Relaxed structures from a DFT study of atomic H adsorbed on Ir(111) precovered with 23.3 B per nm²

They can include metastable forms and reference structures, such as a clean host or a free molecule. Learned potentials proposed many of the starting structures, and made any amorphous part.

A slab (B24HIr96), relaxed in rev-vdW-DF2 with the first 64 atoms held:
121
Lattice="10.9144 0 0 -5.4572 9.4522 0 0 0 27.5" pbc="T T F"
Ir 1.364 0.788 6
Ir 4.093 0.788 6
Ir 6.822 0.788 6
Ir 9.55 0.788 6
Ir 0 3.151 6
Ir 2.729 3.151 6
Ir 5.457 3.151 6
Ir 8.186 3.151 6
Ir -1.364 5.514 6
Ir 1.364 5.514 6
Ir 4.093 5.514 6
Ir 6.822 5.514 6
Ir -2.729 7.877 6
Ir 0 7.877 6
Ir 2.729 7.877 6
Ir 5.457 7.877 6
Ir 0 0 8.228
Ir 2.729 0 8.228
Ir 5.457 0 8.228
Ir 8.186 0 8.228
Ir -1.364 2.363 8.228
Ir 1.364 2.363 8.228
Ir 4.093 2.363 8.228
Ir 6.822 2.363 8.228
Ir -2.729 4.726 8.228
Ir 0 4.726 8.228
Ir 2.729 4.726 8.228
Ir 5.457 4.726 8.228
Ir -4.093 7.089 8.228
Ir -1.364 7.089 8.228
Ir 1.364 7.089 8.228
Ir 4.093 7.089 8.228
Ir 0 1.575 10.456
Ir 2.729 1.575 10.456
Ir 5.457 1.575 10.456
Ir 8.186 1.575 10.456
Ir -1.364 3.938 10.456
Ir 1.364 3.938 10.456
Ir 4.093 3.938 10.456
Ir 6.822 3.938 10.456
Ir -2.729 6.301 10.456
Ir 0 6.301 10.456
Ir 2.729 6.301 10.456
Ir 5.457 6.301 10.456
Ir -4.093 8.665 10.456
Ir -1.364 8.665 10.456
Ir 1.364 8.665 10.456
Ir 4.093 8.665 10.456
Ir 1.364 0.788 12.684
Ir 4.093 0.788 12.684
Ir 6.822 0.788 12.684
Ir 9.55 0.788 12.684
Ir 0 3.151 12.684
Ir 2.729 3.151 12.684
Ir 5.457 3.151 12.684
Ir 8.186 3.151 12.684
Ir -1.364 5.514 12.684
Ir 1.364 5.514 12.684
Ir 4.093 5.514 12.684
Ir 6.822 5.514 12.684
Ir -2.729 7.877 12.684
Ir 0 7.877 12.684
Ir 2.729 7.877 12.684
Ir 5.457 7.877 12.684
Ir 2.752 0 14.905
Ir 5.455 0.001 14.898
Ir 8.178 0.001 14.889
Ir 1.382 2.371 14.884
Ir 4.1 2.362 14.86
Ir 6.833 2.379 14.941
Ir 9.536 2.358 14.885
Ir 0.005 4.732 14.896
Ir 2.724 4.741 14.865
Ir 5.465 4.745 14.879
Ir 8.171 4.715 14.881
Ir -4.087 7.081 14.897
Ir -1.349 7.089 14.943
Ir 1.347 7.08 14.949
Ir 4.103 7.093 14.944
Ir 5.452 9.443 14.861
Ir 0.002 1.585 17.023
Ir 4.08 3.954 17.007
Ir -1.302 3.861 17.133
Ir -2.684 6.316 17.088
Ir -4.098 8.721 17.112
Ir 1.308 8.669 17.122
Ir 5.46 1.538 17.227
Ir 8.179 1.524 17.189
Ir 2.73 1.607 17.201
Ir 1.405 3.894 17.236
Ir 2.738 6.281 17.264
Ir 5.517 6.345 17.344
Ir 4.068 8.602 17.282
Ir 6.878 3.915 17.39
Ir -1.436 8.659 17.413
Ir 0.014 6.285 17.594
B -2.533 4.771 18.538
B 5.324 4.778 18.631
B 5.425 3.114 18.704
B 9.445 0.84 18.76
B 2.568 9.183 18.835
B 4.137 2.007 18.923
B 0.054 3.206 18.851
B 2.619 4.749 18.895
B 5.511 9.259 18.858
B 4.912 0.332 19.043
B 1.562 0.726 18.952
B -0.844 4.762 19.042
B -4.376 7.719 19.017
B 3.195 0.534 19.061
B 0.886 4.895 19.094
B -1.699 6.269 19.071
B 1.69 6.503 19.145
B 3.281 7.439 19.145
B 4.903 7.449 19.131
B -2.735 7.511 19.073
B 0.783 8.82 19.235
B 0.032 1.524 19.263
B 4.01 3.828 19.271
B 1.985 8.028 20.113
H 2.155 8.1 21.299

A slab (B24HIr96), relaxed in rev-vdW-DF2 with the first 64 atoms held:
121
Lattice="10.9144 0 0 -5.4572 9.4522 0 0 0 27.5" pbc="T T F"
Ir 1.364 0.788 6
Ir 4.093 0.788 6
Ir 6.822 0.788 6
Ir 9.55 0.788 6
Ir 0 3.151 6
Ir 2.729 3.151 6
Ir 5.457 3.151 6
Ir 8.186 3.151 6
Ir -1.364 5.514 6
Ir 1.364 5.514 6
Ir 4.093 5.514 6
Ir 6.822 5.514 6
Ir -2.729 7.877 6
Ir 0 7.877 6
Ir 2.729 7.877 6
Ir 5.457 7.877 6
Ir 0 0 8.228
Ir 2.729 0 8.228
Ir 5.457 0 8.228
Ir 8.186 0 8.228
Ir -1.364 2.363 8.228
Ir 1.364 2.363 8.228
Ir 4.093 2.363 8.228
Ir 6.822 2.363 8.228
Ir -2.729 4.726 8.228
Ir 0 4.726 8.228
Ir 2.729 4.726 8.228
Ir 5.457 4.726 8.228
Ir -4.093 7.089 8.228
Ir -1.364 7.089 8.228
Ir 1.364 7.089 8.228
Ir 4.093 7.089 8.228
Ir 0 1.575 10.456
Ir 2.729 1.575 10.456
Ir 5.457 1.575 10.456
Ir 8.186 1.575 10.456
Ir -1.364 3.938 10.456
Ir 1.364 3.938 10.456
Ir 4.093 3.938 10.456
Ir 6.822 3.938 10.456
Ir -2.729 6.301 10.456
Ir 0 6.301 10.456
Ir 2.729 6.301 10.456
Ir 5.457 6.301 10.456
Ir -4.093 8.665 10.456
Ir -1.364 8.665 10.456
Ir 1.364 8.665 10.456
Ir 4.093 8.665 10.456
Ir 1.364 0.788 12.684
Ir 4.093 0.788 12.684
Ir 6.822 0.788 12.684
Ir 9.55 0.788 12.684
Ir 0 3.151 12.684
Ir 2.729 3.151 12.684
Ir 5.457 3.151 12.684
Ir 8.186 3.151 12.684
Ir -1.364 5.514 12.684
Ir 1.364 5.514 12.684
Ir 4.093 5.514 12.684
Ir 6.822 5.514 12.684
Ir -2.729 7.877 12.684
Ir 0 7.877 12.684
Ir 2.729 7.877 12.684
Ir 5.457 7.877 12.684
Ir 5.471 4.724 14.846
Ir 2.739 0.006 14.915
Ir 8.176 0 14.896
Ir 4.102 2.348 14.866
Ir 1.37 2.371 14.891
Ir 9.549 2.356 14.914
Ir 0 4.729 14.902
Ir 2.723 4.738 14.853
Ir 8.174 4.713 14.881
Ir -1.35 7.101 14.937
Ir 1.346 7.09 14.937
Ir 4.111 7.091 14.892
Ir 6.82 7.087 14.871
Ir -5.442 9.446 14.899
Ir 0.006 9.442 14.945
Ir 6.848 2.368 14.956
Ir 4.089 3.956 16.991
Ir -2.724 6.325 17.05
Ir 0.036 1.539 17.109
Ir 2.754 1.616 17.124
Ir 8.218 1.534 17.199
Ir -1.288 3.874 17.165
Ir 1.406 3.901 17.226
Ir 2.762 6.284 17.17
Ir 5.475 6.326 17.151
Ir 4.122 8.609 17.188
Ir -4.088 8.65 17.19
Ir 5.49 1.56 17.263
Ir 1.316 8.659 17.254
Ir 6.89 3.937 17.395
Ir -0.001 6.299 17.521
Ir -1.409 8.71 17.498
B -2.545 4.834 18.535
B 5.328 4.889 18.601
B 9.673 0.791 18.739
B 5.44 3.208 18.711
B 2.798 9.295 18.745
B 2.625 4.79 18.847
B 4.1 2.155 18.875
B 0.042 3.373 18.914
B -1.819 6.449 18.95
B -2.925 7.728 18.919
B -0.881 4.94 19.028
B 1.768 6.444 19.041
B 5.045 7.387 19.028
B 3.382 7.483 19.002
B 4.83 0.512 19.113
B 3.142 0.731 19.056
B 0.866 4.959 19.052
B 1.511 0.517 19.207
B 0.152 1.732 19.257
B 4.026 3.928 19.261
B -4.483 8.305 19.38
B 0.659 9.043 19.385
B 1.906 8.085 19.58
B 0.09 0.272 20.105
H 10.768 0.198 21.276

A slab (B24HIr96), relaxed in rev-vdW-DF2 with the first 64 atoms held:
121
Lattice="10.9144 0 0 -5.4572 9.4522 0 0 0 27.5" pbc="T T F"
Ir 1.364 0.788 6
Ir 4.093 0.788 6
Ir 6.822 0.788 6
Ir 9.55 0.788 6
Ir 0 3.151 6
Ir 2.729 3.151 6
Ir 5.457 3.151 6
Ir 8.186 3.151 6
Ir -1.364 5.514 6
Ir 1.364 5.514 6
Ir 4.093 5.514 6
Ir 6.822 5.514 6
Ir -2.729 7.877 6
Ir 0 7.877 6
Ir 2.729 7.877 6
Ir 5.457 7.877 6
Ir 0 0 8.228
Ir 2.729 0 8.228
Ir 5.457 0 8.228
Ir 8.186 0 8.228
Ir -1.364 2.363 8.228
Ir 1.364 2.363 8.228
Ir 4.093 2.363 8.228
Ir 6.822 2.363 8.228
Ir -2.729 4.726 8.228
Ir 0 4.726 8.228
Ir 2.729 4.726 8.228
Ir 5.457 4.726 8.228
Ir -4.093 7.089 8.228
Ir -1.364 7.089 8.228
Ir 1.364 7.089 8.228
Ir 4.093 7.089 8.228
Ir 0 1.575 10.456
Ir 2.729 1.575 10.456
Ir 5.457 1.575 10.456
Ir 8.186 1.575 10.456
Ir -1.364 3.938 10.456
Ir 1.364 3.938 10.456
Ir 4.093 3.938 10.456
Ir 6.822 3.938 10.456
Ir -2.729 6.301 10.456
Ir 0 6.301 10.456
Ir 2.729 6.301 10.456
Ir 5.457 6.301 10.456
Ir -4.093 8.665 10.456
Ir -1.364 8.665 10.456
Ir 1.364 8.665 10.456
Ir 4.093 8.665 10.456
Ir 1.364 0.788 12.684
Ir 4.093 0.788 12.684
Ir 6.822 0.788 12.684
Ir 9.55 0.788 12.684
Ir 0 3.151 12.684
Ir 2.729 3.151 12.684
Ir 5.457 3.151 12.684
Ir 8.186 3.151 12.684
Ir -1.364 5.514 12.684
Ir 1.364 5.514 12.684
Ir 4.093 5.514 12.684
Ir 6.822 5.514 12.684
Ir -2.729 7.877 12.684
Ir 0 7.877 12.684
Ir 2.729 7.877 12.684
Ir 5.457 7.877 12.684
Ir 2.748 0.007 14.912
Ir 8.172 0.004 14.901
Ir 1.374 2.373 14.883
Ir 4.109 2.352 14.865
Ir 9.546 2.357 14.893
Ir 0 4.732 14.901
Ir 2.723 4.746 14.859
Ir 5.468 4.728 14.851
Ir 8.171 4.715 14.877
Ir 1.345 7.089 14.941
Ir 4.105 7.097 14.918
Ir 6.823 7.082 14.886
Ir -5.446 9.446 14.877
Ir 0.001 9.449 14.939
Ir 6.837 2.384 14.959
Ir -1.348 7.097 14.952
Ir 4.077 3.945 16.991
Ir 0.042 1.562 17.054
Ir 2.755 1.603 17.118
Ir -1.308 3.853 17.139
Ir -2.724 6.308 17.076
Ir -4.079 8.627 17.096
Ir 8.173 1.548 17.195
Ir 5.485 1.565 17.244
Ir 1.402 3.886 17.229
Ir 2.755 6.282 17.199
Ir 5.471 6.324 17.212
Ir 1.296 8.636 17.238
Ir 4.119 8.623 17.238
Ir 6.833 3.893 17.395
Ir -0.016 6.267 17.544
Ir -1.431 8.697 17.521
B -2.568 4.777 18.519
B 5.333 4.782 18.555
B 2.693 9.309 18.738
B 9.494 0.94 18.755
B 4.138 2.188 18.808
B 0.03 3.281 18.867
B 2.617 4.769 18.87
B -0.886 4.836 19.025
B -1.795 6.323 19.018
B 3.365 7.476 19.03
B 5.051 7.463 19.038
B -2.791 7.632 19.002
B -5.428 9.408 18.952
B 4.796 0.547 19.106
B 3.107 0.787 19.07
B 0.856 4.903 19.056
B 1.745 6.41 19.061
B 4.017 3.89 19.219
B 0.091 1.643 19.31
B 5.637 3.213 19.253
B -4.301 8.254 19.345
B 1.496 0.597 19.425
B 0.596 9.031 19.355
B 1.852 8.069 19.57
H 6.242 2.841 20.216
